Relaxed structures: Fm-3m TaN(100) on P42/mnm MgF2(100)

3 cells of TaN(100) on 2 of MgF2(100), with [011] along [001]; the film is strained by −1.5% and −2.5% in the plane and +1.2% along its normal. The learned potential PET-MAD placed the film on the substrate, for up to three pairs of terminations. DFT then relaxed up to 6 Å on each side of the interface, with the rest of the substrate held and the rest of the film rigid, and the same atoms of each slab alone.

The interface (32 F, 16 Mg, 18 N and 18 Ta atoms), relaxed in r2SCAN+rVV10:
84
Lattice="3.0267 0 0 0 9.1727 0 0 0 44.8" pbc="T T F"
F 3.026 1.638 6.669
F 3.026 6.224 6.669
Mg 1.513 2.237 7.651
Mg 1.513 6.823 7.651
F 3.026 3.308 8.498
F 3.026 7.894 8.498
F 1.513 0.953 9.111
F 1.513 5.539 9.111
Mg 3.026 0.003 9.989
Mg 3.026 4.589 9.989
F 1.513 3.659 10.877
F 1.513 8.246 10.877
F 0 1.375 11.398
F 0 5.961 11.398
Mg 1.513 2.293 12.299
Mg 1.513 6.88 12.299
F 0 3.198 13.203
F 0 7.784 13.203
F 1.513 0.905 13.687
F 1.513 5.491 13.687
Mg 0 0 14.592
Mg 0 4.586 14.592
F 1.513 3.682 15.497
F 1.513 8.268 15.497
F 0 1.388 15.98
F 0 5.975 15.98
Mg 1.513 2.293 16.885
Mg 1.513 6.88 16.885
F 0 3.198 17.79
F 0 7.784 17.79
F 1.513 0.905 18.273
F 1.513 5.491 18.273
Mg 0 0 19.178
Mg 0 4.586 19.178
F 1.513 3.697 20.024
F 1.513 8.234 20.151
F 0 1.432 20.492
F 0 5.91 20.689
Mg 1.514 2.352 21.385
Mg 1.514 6.79 21.63
F 0.001 3.241 22.275
F 0 7.74 22.532
F 1.514 0.931 22.685
F 1.514 5.411 23.154
Mg 0.001 0.165 23.662
Mg 0.001 4.293 23.962
F 1.514 3.028 24.488
F 1.514 8.87 24.753
N 0.001 4.64 26.057
N 0.001 1.479 26.546
Ta 1.514 3.065 26.731
N 0.001 7.54 26.69
Ta 1.514 5.967 26.858
Ta 1.515 9.097 26.934
Ta 0.001 1.45 28.784
Ta 0.001 4.511 28.785
Ta 0.001 7.617 28.875
N 1.515 2.967 29.037
N 1.515 6.084 29.085
N 1.514 9.127 29.18
N 0.002 4.514 30.971
N 0.002 1.49 31.089
N 0.002 7.567 31.135
Ta 1.516 3.022 31.41
Ta 1.516 6.011 31.409
Ta 1.516 9.126 31.434
Ta 3.022 1.476 33.382
Ta 3.022 4.534 33.382
Ta 3.022 7.591 33.382
N 1.507 3.006 33.658
N 1.507 6.064 33.658
N 1.507 9.121 33.658
N 0.012 1.484 35.639
N 0.012 4.541 35.639
N 0.012 7.599 35.639
Ta 1.526 3.01 35.913
Ta 1.526 6.067 35.913
Ta 1.526 9.125 35.913
Ta 0.004 1.464 37.849
Ta 0.004 4.521 37.849
Ta 0.004 7.579 37.849
N 1.518 2.995 38.225
N 1.518 6.052 38.225
N 1.518 9.11 38.225

The strained slab of Fm-3m TaN(100) alone (18 N and 18 Ta atoms), relaxed in r2SCAN+rVV10:
36
Lattice="3.0267 0 0 0 9.1727 0 0 0 25.6" pbc="T T F"
N 0.037 1.401 6.906
N 0.037 4.458 6.904
N 0.037 7.516 6.906
Ta 1.551 2.929 7.308
Ta 1.551 5.986 7.308
Ta 1.552 9.044 7.309
Ta 0.036 1.4 9.238
Ta 0.036 4.458 9.238
Ta 0.036 7.515 9.238
N 1.55 2.929 9.492
N 1.55 5.987 9.492
N 1.55 9.044 9.493
N 0.043 1.399 11.464
N 0.043 4.457 11.463
N 0.043 7.514 11.464
Ta 1.557 2.929 11.859
Ta 1.557 5.986 11.859
Ta 1.557 9.044 11.859
Ta 0.008 1.412 13.798
Ta 0.008 4.47 13.798
Ta 0.008 7.527 13.798
N 1.52 2.942 14.074
N 1.52 6 14.074
N 1.52 9.057 14.074
N 0.025 1.419 16.055
N 0.025 4.477 16.055
N 0.025 7.535 16.055
Ta 1.539 2.946 16.33
Ta 1.539 6.003 16.33
Ta 1.539 9.061 16.33
Ta 0.017 1.399 18.266
Ta 0.017 4.457 18.266
Ta 0.017 7.514 18.266
N 1.531 2.931 18.641
N 1.531 5.988 18.641
N 1.531 9.046 18.641
